Relaxed structures: Pnnm CrB4(001) on I-42d AgAlTe2(101)

5 cells of CrB4(001) on 3 of AgAlTe2(101), with [110] along [11-1]; the film is strained by +4.4% and −3.5% in the plane and +0.5% along its normal. The learned potential PET-MAD placed the film on the substrate, for up to three pairs of terminations. DFT then relaxed up to 6 Å on each side of the interface, with the rest of the substrate held and the rest of the film rigid, and the same atoms of each slab alone.

The interface (24 Ag, 24 Al, 140 B, 35 Cr and 48 Te atoms), relaxed in r2SCAN+rVV10:
271
Lattice="-3.1689 6.7986 0 -15.8444 -6.7986 0 0 0 44.8" pbc="T T F"
Te -14.189 -5.62 6.894
Te -11.02 1.178 6.894
Te -4.682 1.178 6.894
Te -14.21 -1.415 7.852
Te -7.873 -1.415 7.852
Te -4.704 5.383 7.852
Al -13.091 -3.708 8.146
Al -9.923 3.091 8.146
Al -3.585 3.091 8.146
Al -15.841 -6.289 8.771
Al -12.672 0.51 8.771
Al -6.334 0.51 8.771
Te -10.961 -4.158 9.5
Te -7.792 2.64 9.5
Te -1.454 2.64 9.5
Ag -15.698 -1.937 10.148
Ag -9.36 -1.937 10.148
Ag -6.191 4.862 10.148
Te -17.58 -0.021 10.92
Te -11.242 -0.021 10.92
Te -4.904 -0.021 10.92
Ag -12.696 -4.738 11.599
Ag -9.527 2.061 11.599
Ag -3.189 2.061 11.599
Te -14.26 -2.596 12.442
Te -7.922 -2.596 12.442
Te -4.753 4.203 12.442
Al -12.675 -0.587 13.029
Al -6.338 -0.587 13.029
Al -3.169 6.212 13.029
Te -14.131 1.482 13.73
Te -7.794 1.482 13.73
Te -1.456 1.482 13.73
Al -15.844 -3.247 14.431
Al -9.507 -3.247 14.431
Al -6.338 3.551 14.431
Te -17.429 -1.238 15.018
Te -11.091 -1.238 15.018
Te -4.753 -1.238 15.018
Ag -15.844 0.89 15.833
Ag -9.507 0.89 15.833
Ag -3.169 0.89 15.833
Te -14.389 -3.839 16.534
Te -11.22 2.959 16.534
Te -4.882 2.959 16.534
Ag -12.676 -1.77 17.235
Ag -6.338 -1.77 17.235
Ag -3.169 5.028 17.235
Te -14.26 0.358 18.049
Te -7.922 0.358 18.049
Te -1.584 0.358 18.049
Al -15.844 -4.431 18.636
Al -12.675 2.367 18.636
Al -6.338 2.368 18.636
Te -17.3 -2.362 19.337
Te -10.963 -2.362 19.337
Te -7.794 4.436 19.337
Al -15.844 -0.293 20.038
Al -9.507 -0.293 20.038
Al -3.169 -0.293 20.038
Te -14.26 -5.083 20.625
Te -11.091 1.716 20.625
Te -4.753 1.716 20.625
Ag -12.676 -2.954 21.44
Ag -9.507 3.844 21.44
Ag -3.169 3.844 21.44
Te -14.389 -0.885 22.141
Te -8.051 -0.885 22.141
Te -4.882 5.913 22.141
Ag -15.844 -5.615 22.842
Ag -12.675 1.184 22.842
Ag -6.338 1.184 22.842
Te -11.091 -3.546 23.573
Te -17.371 -3.402 23.612
Te -7.875 3.328 23.703
Al -9.465 -1.615 24.211
Al -15.762 -1.445 24.309
Al -6.333 5.419 24.319
Te -11.024 0.4 24.859
Te -4.577 0.801 24.887
Te -17.341 0.52 25.129
Al -3.309 3.054 25.506
Al -12.602 -4.177 25.62
Al -9.503 2.412 25.598
Te -7.602 -2.104 26.007
Te -14.111 -2.129 26.277
Te -4.831 4.952 26.436
Ag -12.124 -0.317 27.382
Ag -5.351 0.471 27.424
Te -14.005 1.907 27.437
Te -1.618 2.427 27.379
Ag -18.171 -0.678 27.779
Te -8.745 0.951 27.799
Ag -14.422 -4.51 27.968
Ag -9.233 -2.72 28.066
Ag -7.611 4.792 28.117
B -16.737 0.69 29.48
B -9.411 2.245 29.54
B -10.844 -3.202 29.601
B -16.776 -1.025 29.592
B -12.245 -0.693 29.599
Cr -10.855 0.803 29.646
B -5.089 0.917 29.603
B -2.119 1.964 29.567
B -6.553 3.408 29.634
B -9.368 3.987 29.65
Cr -5.192 4.856 29.643
B -3.816 6.312 29.627
Cr -12.207 -4.661 29.691
Cr -16.559 -3.357 29.654
B -12.344 -2.403 29.736
B -7.719 -2.104 29.72
B -15.296 -1.807 29.745
B -10.755 -1.495 29.739
Cr -6.449 -0.564 29.677
B -2.174 0.281 29.715
B -5.033 2.603 29.694
B -10.97 2.999 29.683
B -15.248 -0.129 29.813
B -0.587 1.197 29.841
B -6.581 1.733 29.851
B -10.517 -4.375 30.935
Cr -9.305 -2.62 30.94
B -17.568 -1.955 30.932
B -9.861 -0.548 30.946
B -4.814 -0.292 30.947
B -12.533 0.497 30.918
B -14.313 0.815 30.949
B -11.884 2.104 30.932
B -2.384 3.213 30.904
B -4.171 3.522 30.937
B -3.527 5.117 30.93
B -13.803 -4.965 30.97
B -15.567 -4.642 31.01
B -13.186 -3.331 30.983
B -14.956 -3.024 30.974
B -5.436 -1.918 30.994
Cr -13.754 -1.257 30.979
B -8.083 -0.865 30.954
B -3.026 -0.616 30.962
Cr -18.191 0.094 31.033
B -7.481 0.76 30.995
B -9.252 1.095 30.977
Cr -3.604 1.455 30.984
Cr -8.02 2.833 31.043
B -6.807 4.578 30.985
B -16.352 -5.544 32.425
Cr -12.149 -4.659 32.427
Cr -16.598 -3.298 32.419
B -10.743 -3.224 32.401
B -12.403 -2.425 32.407
B -7.859 -2.026 32.408
B -15.197 -1.855 32.418
B -10.634 -1.457 32.399
B -16.856 -1.07 32.403
B -12.294 -0.662 32.4
Cr -6.455 -0.581 32.416
B -15.075 -0.092 32.41
B -2.266 0.29 32.405
B -16.729 0.69 32.409
Cr -10.893 0.781 32.401
B -5.043 0.863 32.41
B -6.691 1.658 32.419
B -2.159 2.058 32.398
B -9.488 2.229 32.41
B -4.916 2.627 32.407
B -11.153 3.01 32.408
B -6.573 3.418 32.425
B -9.375 3.985 32.411
Cr -5.175 4.854 32.432
B -3.775 6.284 32.414
B -13.777 -4.957 33.835
B -15.591 -4.655 33.834
B -10.53 -4.366 33.834
B -13.156 -3.304 33.834
B -14.967 -3.006 33.834
Cr -9.304 -2.622 33.834
B -17.592 -1.945 33.834
B -5.451 -1.936 33.834
Cr -13.74 -1.262 33.834
B -8.073 -0.878 33.835
B -9.887 -0.576 33.834
B -3.015 -0.585 33.834
B -4.826 -0.287 33.834
Cr -18.177 0.097 33.834
B -12.509 0.482 33.835
B -14.324 0.784 33.834
B -7.452 0.775 33.834
B -9.263 1.073 33.834
Cr -3.6 1.457 33.834
B -11.888 2.134 33.834
Cr -8.036 2.817 33.834
B -2.369 3.201 33.835
B -4.183 3.503 33.834
B -6.806 4.561 33.835
B -3.559 5.152 33.834
B -16.351 -5.533 35.241
Cr -12.154 -4.66 35.229
Cr -16.591 -3.3 35.229
B -10.752 -3.218 35.229
B -12.398 -2.426 35.242
B -7.854 -2.024 35.228
B -15.189 -1.858 35.229
B -10.647 -1.454 35.241
B -16.835 -1.066 35.242
B -12.291 -0.664 35.228
Cr -6.45 -0.581 35.229
B -15.083 -0.094 35.241
B -2.258 0.293 35.242
B -16.727 0.696 35.228
Cr -10.887 0.779 35.229
B -5.048 0.862 35.229
B -6.694 1.653 35.242
B -2.151 2.055 35.228
B -9.485 2.221 35.229
B -4.943 2.625 35.241
B -11.131 3.013 35.242
B -6.587 3.415 35.228
B -9.379 3.985 35.241
Cr -5.183 4.858 35.229
B -3.781 6.301 35.229
Cr -9.302 -2.621 36.623
Cr -13.739 -1.261 36.623
Cr -18.175 0.098 36.623
Cr -3.598 1.458 36.623
Cr -8.035 2.818 36.623
B -13.801 -4.958 36.715
B -15.573 -4.642 36.695
B -10.51 -4.36 36.714
B -13.171 -3.318 36.699
B -14.946 -3 36.714
B -17.607 -1.959 36.699
B -5.432 -1.922 36.695
B -8.097 -0.879 36.715
B -9.869 -0.562 36.695
B -3.031 -0.599 36.699
B -4.806 -0.281 36.714
B -12.533 0.481 36.715
B -14.305 0.797 36.695
B -7.467 0.761 36.699
B -9.242 1.079 36.714
B -11.903 2.121 36.699
B -2.393 3.2 36.715
B -4.165 3.517 36.695
B -6.829 4.56 36.715
B -3.538 5.158 36.714
B -12.296 -2.385 37.878
B -10.743 -1.495 37.874
B -16.733 -1.026 37.878
B -15.18 -0.135 37.874
B -2.156 0.334 37.878
B -0.603 1.225 37.874
B -6.593 1.694 37.878
B -5.039 2.584 37.874
B -11.029 3.054 37.878
B -9.476 3.944 37.874
Cr -12.154 -4.661 37.958
Cr -16.59 -3.301 37.958
B -10.811 -3.163 37.966
B -7.793 -2.078 37.964
B -15.248 -1.803 37.966
B -12.229 -0.719 37.964
Cr -6.45 -0.582 37.958
B -16.666 0.641 37.964
Cr -10.886 0.778 37.958
B -5.107 0.916 37.966
B -2.089 2.001 37.964
B -9.544 2.276 37.966
B -6.525 3.361 37.964
Cr -5.182 4.857 37.958
B -3.84 6.355 37.966

The strained slab of Pnnm CrB4(001) alone (140 B and 35 Cr atoms), relaxed in r2SCAN+rVV10:
175
Lattice="-3.1689 6.7986 0 -15.8444 -6.7986 0 0 0 21.6" pbc="T T F"
B -10.829 -3.216 6.611
B -7.781 -2.087 6.611
B -15.265 -1.857 6.611
B -12.218 -0.727 6.611
B -16.654 0.633 6.611
B -5.125 0.863 6.611
B -2.077 1.993 6.611
B -9.561 2.223 6.611
B -6.514 3.352 6.611
B -3.857 6.302 6.61
Cr -12.157 -4.691 6.686
Cr -16.594 -3.331 6.686
B -12.286 -2.395 6.726
B -10.76 -1.549 6.727
B -16.722 -1.035 6.726
Cr -6.453 -0.612 6.686
B -15.197 -0.189 6.727
B -2.146 0.325 6.726
Cr -10.89 0.748 6.686
B -0.62 1.171 6.727
B -6.582 1.685 6.726
B -5.056 2.53 6.726
B -11.018 3.044 6.726
B -9.492 3.89 6.727
Cr -5.186 4.827 6.686
B -13.81 -4.958 7.906
B -15.589 -4.67 7.935
B -10.504 -4.424 7.906
B -13.162 -3.352 7.935
B -14.941 -3.064 7.906
Cr -9.305 -2.651 7.944
B -17.598 -1.993 7.935
B -5.448 -1.95 7.935
Cr -13.741 -1.292 7.944
B -8.106 -0.879 7.906
B -9.885 -0.591 7.935
B -3.021 -0.633 7.935
B -4.8 -0.345 7.906
Cr -18.178 0.068 7.944
B -12.542 0.481 7.906
B -7.458 0.727 7.935
B -14.321 0.769 7.935
B -9.237 1.015 7.906
Cr -3.601 1.428 7.944
B -11.894 2.087 7.935
Cr -8.037 2.787 7.944
B -2.402 3.2 7.906
B -4.181 3.488 7.935
B -6.838 4.56 7.906
B -3.533 5.094 7.906
B -16.343 -5.569 9.381
Cr -12.157 -4.691 9.401
Cr -16.593 -3.331 9.401
B -10.749 -3.253 9.38
B -12.407 -2.453 9.38
B -7.861 -2.05 9.379
B -15.185 -1.893 9.38
B -10.639 -1.49 9.381
B -16.843 -1.094 9.38
B -12.297 -0.69 9.379
Cr -6.453 -0.612 9.401
B -15.075 -0.13 9.381
B -2.267 0.266 9.38
B -16.734 0.669 9.379
Cr -10.889 0.748 9.401
B -5.045 0.827 9.38
B -6.703 1.626 9.38
B -2.157 2.029 9.379
B -9.481 2.186 9.38
B -4.935 2.59 9.381
B -11.139 2.985 9.38
B -6.593 3.389 9.379
B -9.371 3.949 9.381
Cr -5.185 4.827 9.401
B -3.777 6.265 9.38
B -13.778 -4.987 10.804
B -15.593 -4.686 10.803
B -10.532 -4.397 10.803
B -13.157 -3.335 10.803
B -14.968 -3.037 10.803
Cr -9.305 -2.653 10.803
B -17.593 -1.975 10.803
B -5.452 -1.966 10.803
Cr -13.742 -1.293 10.803
B -8.074 -0.908 10.804
B -9.889 -0.607 10.803
B -3.017 -0.616 10.803
B -4.828 -0.317 10.803
Cr -18.178 0.067 10.803
B -12.511 0.451 10.804
B -7.453 0.744 10.803
B -14.325 0.753 10.803
B -9.264 1.042 10.803
Cr -3.601 1.427 10.803
B -11.889 2.104 10.803
Cr -8.038 2.786 10.803
B -2.37 3.171 10.804
B -4.185 3.473 10.803
B -6.807 4.53 10.804
B -3.56 5.121 10.803
B -16.352 -5.563 12.21
Cr -12.155 -4.69 12.198
Cr -16.592 -3.331 12.198
B -10.754 -3.248 12.198
B -12.4 -2.457 12.211
B -7.856 -2.054 12.197
B -15.19 -1.888 12.198
B -10.648 -1.484 12.21
B -16.836 -1.097 12.211
B -12.292 -0.695 12.197
Cr -6.452 -0.611 12.198
B -15.085 -0.125 12.21
B -2.259 0.263 12.211
B -16.729 0.665 12.197
Cr -10.888 0.749 12.198
B -5.05 0.831 12.198
B -6.696 1.623 12.211
B -2.152 2.025 12.197
B -9.486 2.191 12.198
B -4.944 2.595 12.21
B -11.132 2.982 12.211
B -6.588 3.384 12.197
B -9.38 3.955 12.21
Cr -5.184 4.828 12.198
B -3.782 6.27 12.198
Cr -9.304 -2.652 13.592
Cr -13.74 -1.292 13.592
Cr -18.177 0.068 13.592
Cr -3.6 1.428 13.592
Cr -8.036 2.787 13.592
B -13.802 -4.989 13.684
B -15.574 -4.672 13.664
B -10.511 -4.391 13.683
B -13.172 -3.349 13.668
B -14.948 -3.031 13.683
B -17.609 -1.989 13.668
B -5.434 -1.953 13.664
B -8.098 -0.91 13.684
B -9.87 -0.593 13.664
B -3.032 -0.629 13.668
B -4.807 -0.311 13.683
B -12.534 0.45 13.684
B -7.468 0.73 13.668
B -14.306 0.767 13.664
B -9.244 1.048 13.683
B -11.905 2.09 13.668
B -2.394 3.17 13.684
B -4.166 3.486 13.664
B -6.83 4.529 13.684
B -3.54 5.127 13.683
B -12.298 -2.416 14.847
B -10.745 -1.525 14.843
B -16.734 -1.056 14.847
B -15.181 -0.166 14.843
B -2.157 0.303 14.847
B -0.604 1.194 14.843
B -6.594 1.663 14.847
B -5.041 2.554 14.843
B -11.03 3.023 14.847
B -9.477 3.913 14.843
Cr -12.155 -4.691 14.927
Cr -16.591 -3.332 14.927
B -10.813 -3.194 14.935
B -7.794 -2.109 14.934
B -15.249 -1.834 14.935
B -12.231 -0.749 14.934
Cr -6.451 -0.612 14.927
B -16.667 0.611 14.934
Cr -10.887 0.748 14.927
B -5.109 0.885 14.935
B -2.09 1.97 14.934
B -9.545 2.245 14.935
B -6.527 3.33 14.934
Cr -5.183 4.827 14.927
B -3.841 6.324 14.935

The interface (24 Ag, 24 Al, 140 B, 35 Cr and 48 Te atoms), relaxed in r2SCAN+rVV10:
271
Lattice="-3.1689 6.7986 0 -15.8444 -6.7986 0 0 0 44.8" pbc="T T F"
Te -11.729 -2.876 6.792
Te -8.56 3.923 6.792
Te -2.223 3.923 6.792
Ag -16.081 -4.374 7.61
Ag -12.912 2.425 7.61
Ag -6.574 2.424 7.61
Ag -16.224 -1.518 8.263
Ag -9.886 -1.518 8.263
Ag -3.548 -1.518 8.263
Te -14.095 -5.696 8.722
Te -10.927 1.103 8.722
Te -4.589 1.103 8.722
Al -12.585 -3.535 9.14
Al -9.416 3.264 9.14
Al -3.079 3.264 9.14
Te -14.085 -1.505 9.962
Te -7.747 -1.505 9.962
Te -4.579 5.293 9.962
Al -15.829 -6.187 10.641
Al -12.66 0.611 10.641
Al -6.322 0.611 10.641
Te -11.081 -4.192 11.212
Te -7.912 2.606 11.212
Te -1.575 2.606 11.212
Ag -15.844 -2.064 12.044
Ag -9.507 -2.064 12.044
Ag -6.338 4.735 12.044
Te -17.557 0.005 12.745
Te -11.22 0.005 12.745
Te -4.882 0.005 12.745
Ag -12.676 -4.724 13.446
Ag -9.507 2.074 13.446
Ag -3.169 2.074 13.446
Te -14.26 -2.596 14.26
Te -7.922 -2.596 14.26
Te -4.753 4.203 14.26
Al -12.675 -0.587 14.848
Al -6.338 -0.587 14.848
Al -3.169 6.212 14.848
Te -14.131 1.482 15.548
Te -7.794 1.482 15.548
Te -1.456 1.482 15.548
Al -15.844 -3.247 16.249
Al -9.507 -3.247 16.249
Al -6.338 3.551 16.249
Te -17.429 -1.238 16.837
Te -11.091 -1.238 16.837
Te -4.753 -1.238 16.837
Ag -15.844 0.89 17.651
Ag -9.507 0.89 17.651
Ag -3.169 0.89 17.651
Te -14.389 -3.839 18.352
Te -11.22 2.959 18.352
Te -4.882 2.959 18.352
Ag -12.676 -1.77 19.053
Ag -6.338 -1.77 19.053
Ag -3.169 5.028 19.053
Te -14.26 0.358 19.868
Te -7.922 0.358 19.868
Te -1.584 0.358 19.868
Al -15.844 -4.431 20.455
Al -12.675 2.367 20.455
Al -6.338 2.368 20.455
Te -17.3 -2.362 21.156
Te -10.963 -2.362 21.156
Te -7.794 4.436 21.156
Al -15.844 -0.293 21.857
Al -9.507 -0.293 21.857
Al -3.169 -0.293 21.857
Te -14.26 -5.083 22.444
Te -11.091 1.716 22.444
Te -4.753 1.716 22.444
Ag -12.7 -2.937 23.245
Ag -9.535 3.853 23.235
Ag -3.112 3.851 23.39
Te -8.016 -0.826 23.922
Te -14.475 -0.962 23.965
Te -4.931 5.978 24.002
Ag -12.509 0.849 24.6
Ag -6.485 1.413 24.599
Ag -15.48 -5.839 24.916
Te -10.986 -3.811 25.213
Te -17.246 -3.711 25.541
Te -7.981 3.531 25.511
Al -9.709 -1.587 25.776
Al -3.437 -1.117 26.091
Al -15.669 -1.737 26.199
Te -10.905 0.471 26.755
Te -4.916 0.925 26.988
Te -17.005 0.324 27.228
Te -13.347 -2.115 27.402
Al -3.094 2.796 27.53
Te -4.356 5.333 27.485
Al -12.043 -4.419 27.604
Al -9.285 2.419 27.566
Te -8.204 -2.633 27.655
B -11.178 -4.493 29.563
B -8.43 -1.506 29.609
Cr -18.675 -0.339 29.643
B -2.738 2.556 29.569
B -14.197 -5.598 29.732
Cr -9.821 -3.008 29.745
B -9.893 0.984 29.663
Cr -4.122 1.04 29.718
B -7.195 3.839 29.741
B -2.641 4.21 29.728
B -4.234 4.982 29.71
B -15.7 -4.791 29.795
B -15.611 -3.139 29.781
B -5.517 -2.15 29.839
Cr -14.263 -1.639 29.765
B -3.946 -1.284 29.841
B -9.965 -0.734 29.808
B -5.425 -0.469 29.778
B -12.931 -0.151 29.796
B -8.357 0.213 29.772
B -14.42 0.622 29.759
Cr -8.535 2.386 29.84
B -14.128 -3.938 29.856
B -12.854 1.523 29.885
B -4.258 3.309 29.968
B -11.464 -3.313 31
B -13.242 -2.998 31.041
B -8.198 -2.689 31.016
B -15.915 -1.914 31.022
B -10.832 -1.691 31.009
B -17.69 -1.64 30.998
B -12.615 -1.39 31.02
B -15.272 -0.297 31.023
B -3.091 -0.284 31.015
B -17.058 -0.027 31.003
Cr -11.406 0.383 31.033
B -5.736 0.743 31.024
B -0.692 1.019 31.001
B -2.477 1.342 30.971
B -10.191 2.129 31.036
B -11.954 2.478 31.032
B -9.588 3.748 31.048
B -4.472 6.197 31
Cr -12.698 -5.051 31.061
Cr -17.1 -3.71 31.072
Cr -6.955 -0.984 31.065
B -7.519 1.066 31.06
B -5.144 2.35 31.057
B -6.894 2.682 31.06
Cr -5.692 4.441 31.097
B -14.123 -5.662 32.477
B -15.784 -4.876 32.48
B -11.231 -4.46 32.47
B -14.005 -3.896 32.487
B -15.662 -3.107 32.487
Cr -9.824 -3.018 32.491
B -5.641 -2.154 32.49
Cr -14.259 -1.656 32.493
B -8.415 -1.578 32.479
B -3.858 -1.179 32.486
B -10.07 -0.787 32.476
B -5.509 -0.394 32.488
Cr -18.695 -0.306 32.472
B -12.852 -0.22 32.483
B -8.294 0.178 32.487
B -14.516 0.578 32.477
B -9.956 0.974 32.482
Cr -4.101 1.045 32.502
B -12.745 1.549 32.478
Cr -8.551 2.409 32.516
B -2.698 2.486 32.471
B -4.342 3.287 32.484
B -7.153 3.858 32.494
B -2.587 4.254 32.473
B -4.246 5.054 32.479
Cr -12.671 -5.065 33.904
Cr -17.108 -3.706 33.904
B -11.44 -3.321 33.905
B -13.255 -3.019 33.904
B -8.194 -2.73 33.904
B -15.877 -1.961 33.905
B -17.691 -1.66 33.904
B -10.819 -1.669 33.904
B -12.63 -1.371 33.904
Cr -6.967 -0.986 33.904
B -15.255 -0.309 33.904
B -3.114 -0.3 33.904
B -17.066 -0.011 33.904
Cr -11.403 0.373 33.904
B -5.736 0.758 33.905
B -7.551 1.06 33.904
B -0.678 1.051 33.904
B -2.49 1.349 33.904
B -10.173 2.118 33.905
B -11.987 2.42 33.904
B -5.115 2.41 33.904
B -6.926 2.709 33.904
B -9.551 3.77 33.904
Cr -5.699 4.453 33.904
B -4.469 6.197 33.905
B -14.119 -5.661 35.299
B -15.766 -4.869 35.312
B -11.222 -4.467 35.297
B -14.014 -3.897 35.311
B -15.658 -3.108 35.297
Cr -9.817 -3.024 35.299
B -5.625 -2.15 35.312
Cr -14.254 -1.664 35.299
B -8.415 -1.582 35.299
B -3.873 -1.178 35.311
B -10.062 -0.79 35.312
B -5.518 -0.388 35.297
Cr -18.69 -0.305 35.299
B -12.852 -0.222 35.299
B -8.31 0.182 35.311
B -14.498 0.569 35.312
B -9.954 0.972 35.297
Cr -4.113 1.055 35.299
B -12.746 1.542 35.311
Cr -8.55 2.415 35.299
B -2.712 2.497 35.299
B -4.358 3.289 35.312
B -7.148 3.857 35.299
B -2.606 4.261 35.311
B -4.25 5.051 35.297
Cr -12.67 -5.064 36.693
Cr -17.106 -3.705 36.693
Cr -6.966 -0.985 36.693
Cr -11.402 0.375 36.693
Cr -5.698 4.454 36.693
B -11.464 -3.322 36.785
B -13.236 -3.006 36.765
B -8.173 -2.724 36.784
B -15.9 -1.963 36.785
B -10.834 -1.683 36.769
B -17.672 -1.646 36.765
B -12.61 -1.365 36.784
B -15.271 -0.323 36.769
B -3.096 -0.286 36.765
B -17.046 -0.005 36.784
B -5.76 0.757 36.785
B -0.694 1.037 36.769
B -7.532 1.073 36.765
B -2.469 1.355 36.784
B -10.196 2.116 36.785
B -11.968 2.433 36.765
B -5.13 2.397 36.769
B -6.906 2.715 36.784
B -9.567 3.756 36.769
B -4.492 6.195 36.785
B -15.664 -4.829 37.948
B -14.111 -3.938 37.944
B -5.523 -2.109 37.948
B -3.97 -1.219 37.944
B -9.96 -0.75 37.948
B -8.407 0.141 37.944
B -14.396 0.61 37.948
B -12.843 1.501 37.944
B -4.256 3.33 37.948
B -2.703 4.22 37.944
B -14.178 -5.606 38.036
B -11.16 -4.522 38.034
B -15.597 -3.162 38.034
Cr -9.817 -3.025 38.028
Cr -14.253 -1.665 38.028
B -8.475 -1.527 38.036
B -5.456 -0.443 38.034
Cr -18.69 -0.306 38.028
B -12.911 -0.168 38.036
B -9.893 0.917 38.034
Cr -4.113 1.054 38.028
Cr -8.549 2.414 38.028
B -2.77 2.552 38.036
B -7.207 3.911 38.036
B -4.189 4.996 38.034
